Relaxed structures: KMg4Sb3

In KMg4Sb3, every K atom was replaced by Na or Rb. Each began in the structure of KMg4Sb3, and the atoms and the lattice relaxed within its symmetry.

KMg4Sb3 (R-3m), relaxed in r2SCAN+D4 (VASP):
{"group": "R-3m", "cell": {"a": 4.714, "c": 37.529}, "sites": [["K", "3a", 0, 0, 0], ["Mg", "6c", 0, 0, 0.198], ["Mg", "6c", 0, 0, 0.4138], ["Sb", "3b", 0, 0, 0.5], ["Sb", "6c", 0, 0, 0.2709]]}

KMg4Sb3 (R-3m), relaxed in vdW-DF-C09 (SIESTA):
{"group": "R-3m", "cell": {"a": 4.733, "c": 37.146}, "sites": [["K", "3a", 0, 0, 0], ["Mg", "6c", 0, 0, 0.1988], ["Mg", "6c", 0, 0, 0.4132], ["Sb", "3b", 0, 0, 0.5], ["Sb", "6c", 0, 0, 0.2732]]}

NaMg4Sb3 (R-3m), relaxed in PBEsol (VASP):
{"group": "R-3m", "cell": {"a": 4.699, "c": 34.838}, "sites": [["Mg", "6c", 0, 0, 0.2006], ["Mg", "6c", 0, 0, 0.4072], ["Na", "3a", 0, 0, 0], ["Sb", "3b", 0, 0, 0.5], ["Sb", "6c", 0, 0, 0.2798]]}

RbMg4Sb3 (R-3m), relaxed in PBEsol (VASP):
{"group": "R-3m", "cell": {"a": 4.723, "c": 38.444}, "sites": [["Mg", "6c", 0, 0, 0.1973], ["Mg", "6c", 0, 0, 0.4164], ["Rb", "3a", 0, 0, 0], ["Sb", "3b", 0, 0, 0.5], ["Sb", "6c", 0, 0, 0.2687]]}

RbMg4Sb3 (R-3m), relaxed in r2SCAN+D4 (VASP):
{"group": "R-3m", "cell": {"a": 4.724, "c": 38.67}, "sites": [["Mg", "6c", 0, 0, 0.197], ["Mg", "6c", 0, 0, 0.4165], ["Rb", "3a", 0, 0, 0], ["Sb", "3b", 0, 0, 0.5], ["Sb", "6c", 0, 0, 0.2677]]}

RbMg4Sb3 (R-3m), relaxed in vdW-DF-C09 (SIESTA):
{"group": "R-3m", "cell": {"a": 4.74, "c": 38.3}, "sites": [["Mg", "6c", 0, 0, 0.1978], ["Mg", "6c", 0, 0, 0.4158], ["Rb", "3a", 0, 0, 0], ["Sb", "3b", 0, 0, 0.5], ["Sb", "6c", 0, 0, 0.2699]]}
